Relaxed crystal structures

Cu3O4 (P4/m), relaxed in r2SCAN+U:
{"group": "P4/m", "cell": {"a": 5.653, "c": 2.728}, "sites": [["Cu", "1a", 0, 0, 0], ["Cu", "2f", 0, 0.5, 0.5], ["O", "4j", 0.3169, 0.1163, 0]]}

Cu3O4 (Cmmm), relaxed in r2SCAN+U:
{"group": "Cmmm", "cell": {"a": 6.328, "b": 9.815, "c": 2.809}, "sites": [["Cu", "2a", 0, 0, 0], ["Cu", "4f", 0.25, 0.25, 0.5], ["O", "8p", 0.2113, 0.1296, 0]]}

Cu5O6 (P2/m), relaxed in r2SCAN+U:
{"group": "P2/m", "cell": {"a": 5.626, "b": 2.729, "c": 11.188, "beta": 89.48}, "sites": [["Cu", "1a", 0, 0, 0], ["Cu", "1e", 0.5, 0.5, 0], ["Cu", "2n", 0.0008, 0.5, 0.2534], ["Cu", "1c", 0, 0, 0.5], ["O", "2m", 0.6813, 0, 0.06], ["O", "2m", 0.1165, 0, 0.1598], ["O", "2m", 0.892, 0, 0.3483]]}

Cu3O4 (P4/mnc), relaxed in r2SCAN+U:
{"group": "P4/mnc", "cell": {"a": 5.416, "c": 5.407}, "sites": [["Cu", "2a", 0, 0, 0], ["Cu", "4d", 0, 0.5, 0.25], ["O", "8h", 0.3245, 0.1482, 0]]}

Cu3O4 (P21/c), relaxed in r2SCAN+U:
{"group": "P2_1/n", "cell": {"a": 5.446, "b": 5.362, "c": 5.425, "beta": 105.72}, "sites": [["Cu", "2a", 0, 0, 0], ["Cu", "4e", -0.0187, 0.5089, 0.2457], ["O", "4e", 0.3141, 0.1452, -0.0445], ["O", "4e", -0.158, 0.3273, -0.0497]]}

Cu3O4 (P21/c), relaxed in r2SCAN+U:
{"group": "P2_1/c", "cell": {"a": 3.36, "b": 8.436, "c": 5.174, "beta": 106.37}, "sites": [["Cu", "2a", 0, 0, 0], ["Cu", "4e", 0.3007, 0.1425, 0.5524], ["O", "4e", 0.05, 0.189, 0.8279], ["O", "4e", 0.474, 0.0478, 0.2704]]}
